Relaxed structures from a DFT study of F2 adsorbed on hydroxylated monoclinic HfO2(-111), with 2.3 terminal OH, 2.3 bridging OH and 2.3 H2O per nm²

They can include metastable forms and reference structures, such as a clean host or a free molecule. Learned potentials proposed many of the starting structures, and made any amorphous part.

A slab (F2H24Hf36O84), relaxed in r2SCAN+rVV10 with the first 54 atoms held:
146
Lattice="11.8704 0 0 -4.9449 11.0328 0 0 0 28" pbc="T T F"
H 5.781 0.335 5.001
H 0.175 4.016 5.002
H 6.436 7.677 5
H 2.74 1.61 5.149
H 3.403 8.965 5.148
O 3.085 2.509 5.249
H 2.27 3.106 5.204
H 9.008 5.277 5.155
O -2.521 6.178 5.25
H 8.532 6.772 5.204
O 3.746 9.864 5.249
H 2.93 10.46 5.204
O 6.57 0.337 5.549
O 0.965 4.016 5.55
O 7.226 7.679 5.548
H 7.351 2.435 5.778
H 1.745 6.111 5.779
H -3.86 9.795 5.774
O 7.866 3.129 6.224
O 2.26 6.805 6.224
O -3.345 10.486 6.223
O 10.631 0.476 6.784
O 5.026 4.154 6.785
O -0.58 7.831 6.784
O 4.208 0.469 6.934
O -1.397 4.146 6.936
O 4.867 7.824 6.936
Hf 9.511 2.274 7.338
Hf 3.906 5.952 7.338
Hf -1.699 9.63 7.337
Hf 3.778 2.548 7.42
Hf -1.828 6.225 7.42
Hf 4.438 9.903 7.42
O 8.237 0.675 7.487
O 2.632 4.353 7.487
O -2.974 8.031 7.483
Hf 6.253 0.118 7.598
O 1.75 1.951 7.561
Hf 0.649 3.796 7.598
O 8.016 5.628 7.565
Hf 6.913 7.473 7.598
O 2.41 9.307 7.561
Hf 0.501 0.396 7.899
Hf 6.766 4.074 7.9
Hf 1.161 7.751 7.899
O 5.815 2.093 8.199
O 0.21 5.771 8.199
O 6.476 9.449 8.198
O -0.583 2.231 8.48
O 5.682 5.909 8.48
O 0.077 9.586 8.479
O 8.479 3.11 8.806
O 2.873 6.789 8.806
O -2.731 10.466 8.805
O 3.739 2.851 9.459
O -1.866 6.527 9.459
O 4.401 10.205 9.462
O 6.619 0.161 9.84
O 1.015 3.838 9.838
O 7.28 7.52 9.84
O 0.207 0.291 10.024
O 6.47 3.971 10.021
O 0.864 7.65 10.022
Hf 5.462 1.996 10.36
Hf -0.142 5.671 10.359
Hf 6.12 9.35 10.36
O 4.204 0.415 10.598
Hf -0.263 2.293 10.62
O -1.399 4.09 10.602
Hf 6 5.971 10.618
O 4.864 7.77 10.6
Hf 0.395 9.649 10.622
O 9.65 1.681 10.819
Hf 8.511 3.484 10.81
O 4.043 5.363 10.819
Hf 2.902 7.164 10.811
O -1.565 9.039 10.819
Hf -2.699 10.844 10.809
Hf 8.392 0.101 11.042
Hf 2.788 3.781 11.041
Hf -2.816 7.453 11.038
O 1.772 1.806 11.398
O 8.036 5.482 11.394
O 2.429 9.162 11.398
O 7.235 1.937 11.57
O 1.627 5.618 11.569
O -3.978 9.292 11.584
O 4.513 2.925 11.938
O -1.096 6.595 11.939
O 5.175 10.271 11.948
O -0.243 2.65 12.632
O 6.027 6.34 12.629
O 0.413 10.015 12.634
O 8.841 3.546 12.942
O 3.231 7.226 12.943
O -2.374 10.901 12.941
O 8.039 0.001 13.19
O 2.431 3.686 13.189
O -3.175 7.354 13.19
Hf 1.484 1.702 13.529
Hf 7.751 5.377 13.521
Hf 2.14 9.062 13.525
Hf 7.6 1.97 13.807
O 6.505 3.82 13.843
Hf 1.993 5.651 13.809
O 0.892 7.502 13.84
Hf -3.606 9.328 13.783
O 0.241 0.132 13.865
O 5.618 1.415 13.916
O 0.009 5.094 13.921
Hf 4.475 3.232 13.971
Hf -1.131 6.905 13.972
O 6.283 8.771 13.952
Hf 5.134 10.585 13.978
Hf -1.267 3.505 14.101
Hf 4.993 7.18 14.097
Hf -0.612 10.867 14.11
O 9.645 1.619 14.471
O 4.039 5.304 14.473
O -1.576 8.973 14.464
O 3.235 1.641 14.603
O 9.487 5.306 14.638
O 3.884 8.984 14.635
O 0.376 2.633 15.194
O 6.64 6.305 15.202
O 1.042 10.002 15.201
H 0.903 3.272 15.7
H 7.153 6.989 15.662
H 1.556 10.69 15.657
O 7.285 1.742 15.852
O 1.68 5.468 15.857
O -3.882 9.028 15.885
O 5.159 3.263 16.147
H 5.965 2.66 16.203
H 0.368 6.362 16.203
O -0.45 6.955 16.151
O 5.788 10.646 16.179
H 11.15 0.483 16.274
H 5.511 4.157 16.256
H -0.108 7.855 16.256
H 6.532 10.01 16.302
H 8.072 1.735 16.404
H 2.464 5.459 16.413
H -3.072 8.808 16.358
F -3.187 10.889 16.64
F 2.246 1.125 17.318

A slab (F2H24Hf36O84), relaxed in r2SCAN+rVV10 with the first 54 atoms held:
146
Lattice="11.8704 0 0 -4.9449 11.0328 0 0 0 28" pbc="T T F"
H 5.781 0.335 5.001
H 0.175 4.016 5.002
H 6.436 7.677 5
H 2.74 1.61 5.149
H 3.403 8.965 5.148
O 3.085 2.509 5.249
H 2.27 3.106 5.204
H 9.008 5.277 5.155
O -2.521 6.178 5.25
H 8.532 6.772 5.204
O 3.746 9.864 5.249
H 2.93 10.46 5.204
O 6.57 0.337 5.549
O 0.965 4.016 5.55
O 7.226 7.679 5.548
H 7.351 2.435 5.778
H 1.745 6.111 5.779
H -3.86 9.795 5.774
O 7.866 3.129 6.224
O 2.26 6.805 6.224
O -3.345 10.486 6.223
O 10.631 0.476 6.784
O 5.026 4.154 6.785
O -0.58 7.831 6.784
O 4.208 0.469 6.934
O -1.397 4.146 6.936
O 4.867 7.824 6.936
Hf 9.511 2.274 7.338
Hf 3.906 5.952 7.338
Hf -1.699 9.63 7.337
Hf 3.778 2.548 7.42
Hf -1.828 6.225 7.42
Hf 4.438 9.903 7.42
O 8.237 0.675 7.487
O 2.632 4.353 7.487
O -2.974 8.031 7.483
Hf 6.253 0.118 7.598
O 1.75 1.951 7.561
Hf 0.649 3.796 7.598
O 8.016 5.628 7.565
Hf 6.913 7.473 7.598
O 2.41 9.307 7.561
Hf 0.501 0.396 7.899
Hf 6.766 4.074 7.9
Hf 1.161 7.751 7.899
O 5.815 2.093 8.199
O 0.21 5.771 8.199
O 6.476 9.449 8.198
O -0.583 2.231 8.48
O 5.682 5.909 8.48
O 0.077 9.586 8.479
O 8.479 3.11 8.806
O 2.873 6.789 8.806
O -2.731 10.466 8.805
O 3.728 2.854 9.455
O -1.871 6.526 9.452
O 4.396 10.191 9.453
O 6.61 0.16 9.823
O 1.011 3.84 9.835
O 7.268 7.518 9.836
O 0.201 0.29 10.015
O 6.462 3.982 10.018
O 0.856 7.639 10.025
Hf 5.461 1.999 10.345
Hf -0.131 5.67 10.358
Hf 6.132 9.353 10.352
O 4.2 0.415 10.588
Hf -0.267 2.29 10.611
O -1.407 4.092 10.582
O 4.867 7.77 10.61
Hf 0.393 9.643 10.622
Hf 5.984 5.98 10.666
O 9.647 1.677 10.811
Hf 8.497 3.505 10.814
O 4.051 5.348 10.82
O -1.561 9.03 10.819
Hf -2.702 10.846 10.816
Hf 2.895 7.162 10.85
Hf 8.366 0.104 11.027
Hf -2.832 7.452 11.029
Hf 2.763 3.775 11.066
O 1.763 1.804 11.389
O 7.996 5.505 11.394
O 2.426 9.167 11.373
O 7.228 1.952 11.53
O 1.635 5.607 11.578
O -3.978 9.294 11.558
O 4.499 2.895 11.924
O -1.129 6.56 11.917
O 5.181 10.281 11.92
O -0.261 2.657 12.61
O 0.423 10.033 12.62
O 5.948 6.353 12.737
O 8.842 3.562 12.92
O 3.272 7.254 12.919
O -2.37 10.889 12.935
O 8.017 0.043 13.122
O 2.424 3.667 13.182
O -3.179 7.35 13.181
Hf 1.478 1.72 13.546
Hf 7.739 5.387 13.543
Hf 2.149 9.034 13.521
O 6.486 3.788 13.737
O 0.837 7.488 13.69
O 0.214 0.139 13.788
Hf 7.596 1.975 13.778
Hf -3.598 9.332 13.795
O 5.625 1.379 13.932
O 0.017 5.092 13.879
Hf 2.018 5.692 13.89
Hf -1.134 6.899 13.943
O 6.296 8.707 13.919
Hf 4.461 3.188 13.961
Hf 5.129 10.665 13.96
Hf -1.265 3.506 14.107
Hf -0.613 10.836 14.109
O 9.633 1.639 14.432
O 4.114 5.2 14.351
O -1.551 8.93 14.429
Hf 4.868 7.221 14.458
O 3.888 9.164 14.53
O 3.224 1.596 14.631
O -2.371 5.293 14.642
O 0.392 2.659 15.142
O 6.689 6.133 15.186
O 1.021 9.931 15.199
F 2.804 7.08 15.342
H 0.931 3.379 15.575
H 1.557 10.555 15.71
O 7.33 1.881 15.832
O 1.635 4.874 15.8
O -3.755 9.639 15.812
H 7.023 6.568 15.975
O 5.184 3.314 16.11
O -0.328 6.869 16.109
O 5.649 10.377 16.123
H 6.016 2.745 16.182
H 5.498 4.229 16.178
H 0.326 6.128 16.181
H 0.198 7.678 16.2
H 6.636 10.245 16.198
H 8.124 1.835 16.374
H 2.331 5.063 16.439
F 5.158 7.733 16.376
H -3.069 9.321 16.404
H 5.298 9.495 16.377

A slab (F2H24Hf36O84), relaxed in r2SCAN+rVV10 with the first 54 atoms held:
146
Lattice="11.8704 0 0 -4.9449 11.0328 0 0 0 28" pbc="T T F"
H 5.781 0.335 5.001
H 0.175 4.016 5.002
H 6.436 7.677 5
H 2.74 1.61 5.149
H 3.403 8.965 5.148
O 3.085 2.509 5.249
H 2.27 3.106 5.204
H 9.008 5.277 5.155
O -2.521 6.178 5.25
H 8.532 6.772 5.204
O 3.746 9.864 5.249
H 2.93 10.46 5.204
O 6.57 0.337 5.549
O 0.965 4.016 5.55
O 7.226 7.679 5.548
H 7.351 2.435 5.778
H 1.745 6.111 5.779
H -3.86 9.795 5.774
O 7.866 3.129 6.224
O 2.26 6.805 6.224
O -3.345 10.486 6.223
O 10.631 0.476 6.784
O 5.026 4.154 6.785
O -0.58 7.831 6.784
O 4.208 0.469 6.934
O -1.397 4.146 6.936
O 4.867 7.824 6.936
Hf 9.511 2.274 7.338
Hf 3.906 5.952 7.338
Hf -1.699 9.63 7.337
Hf 3.778 2.548 7.42
Hf -1.828 6.225 7.42
Hf 4.438 9.903 7.42
O 8.237 0.675 7.487
O 2.632 4.353 7.487
O -2.974 8.031 7.483
Hf 6.253 0.118 7.598
O 1.75 1.951 7.561
Hf 0.649 3.796 7.598
O 8.016 5.628 7.565
Hf 6.913 7.473 7.598
O 2.41 9.307 7.561
Hf 0.501 0.396 7.899
Hf 6.766 4.074 7.9
Hf 1.161 7.751 7.899
O 5.815 2.093 8.199
O 0.21 5.771 8.199
O 6.476 9.449 8.198
O -0.583 2.231 8.48
O 5.682 5.909 8.48
O 0.077 9.586 8.479
O 8.479 3.11 8.806
O 2.873 6.789 8.806
O -2.731 10.466 8.805
O 4.394 10.189 9.448
O 3.745 2.834 9.452
O -1.875 6.523 9.472
O 6.612 0.175 9.828
O 1.011 3.863 9.845
O 7.273 7.493 9.836
O 0.191 0.29 10.013
O 6.467 3.979 10.006
O 0.853 7.637 10.03
Hf 5.457 1.986 10.362
Hf -0.141 5.674 10.36
Hf 6.12 9.355 10.356
O -1.42 4.1 10.547
O 4.195 0.4 10.58
Hf -0.272 2.304 10.605
Hf 5.949 5.954 10.599
Hf 0.393 9.648 10.611
O 4.895 7.751 10.662
O 9.65 1.709 10.832
Hf 8.5 3.511 10.817
O 4.021 5.362 10.774
Hf 2.906 7.189 10.843
O -1.56 9.006 10.845
Hf -2.706 10.828 10.803
Hf 8.388 0.119 11.012
Hf 2.796 3.772 11.027
Hf -2.838 7.444 11.051
O 1.762 1.79 11.349
O 2.427 9.19 11.348
O 7.88 5.529 11.486
O 7.24 1.972 11.558
O 1.638 5.641 11.609
O -3.987 9.275 11.553
O 4.535 2.904 11.944
O 5.168 10.289 11.906
O -1.148 6.48 11.981
O -0.183 2.806 12.601
O 0.447 10.061 12.603
O 8.899 3.586 12.928
O 5.709 6.01 12.874
O 3.267 7.342 12.945
O -2.37 10.884 12.91
O 8.049 0.043 13.119
O 2.452 3.675 13.081
O -3.212 7.353 13.197
Hf 1.518 1.71 13.469
Hf 2.152 9.075 13.493
Hf 7.794 5.355 13.61
O 0.843 7.521 13.639
O 0.228 0.173 13.694
O 4.645 5.393 13.712
Hf 7.63 1.969 13.8
Hf 2.048 5.679 13.764
Hf -3.635 9.338 13.796
O 5.631 1.395 13.928
O 6.592 3.749 13.943
O 6.234 8.792 13.949
Hf 5.138 10.663 13.93
Hf 4.502 3.176 14.016
Hf -1.096 6.951 13.974
Hf -1.207 3.529 14.114
Hf -0.614 10.851 14.073
O 0.166 5.16 14.268
O 9.687 1.695 14.445
O -1.573 8.961 14.403
O 3.226 1.572 14.596
Hf 4.897 7.412 14.571
O -2.305 5.306 14.66
O 3.84 9.222 14.651
O 0.422 2.56 15.176
O 3.03 4.365 15.242
O 6.77 6.293 15.165
O 0.977 9.922 15.207
F 2.783 6.833 15.347
H 1.051 3.152 15.617
H 1.524 10.575 15.682
O 7.345 1.542 15.825
O -3.833 9.437 15.83
H 7.146 6.726 15.938
H 0.087 8.246 16.033
H 11.178 0.683 16.109
H 3.312 4.803 16.052
O -0.323 7.364 16.149
O 5.861 10.821 16.086
H 6.079 2.483 16.195
O 5.286 3.109 16.198
H 6.663 10.223 16.193
H 8.138 1.498 16.367
H 5.675 3.973 16.392
H 0.409 6.785 16.396
H -3.061 9.353 16.393
F 5.012 7.514 16.499
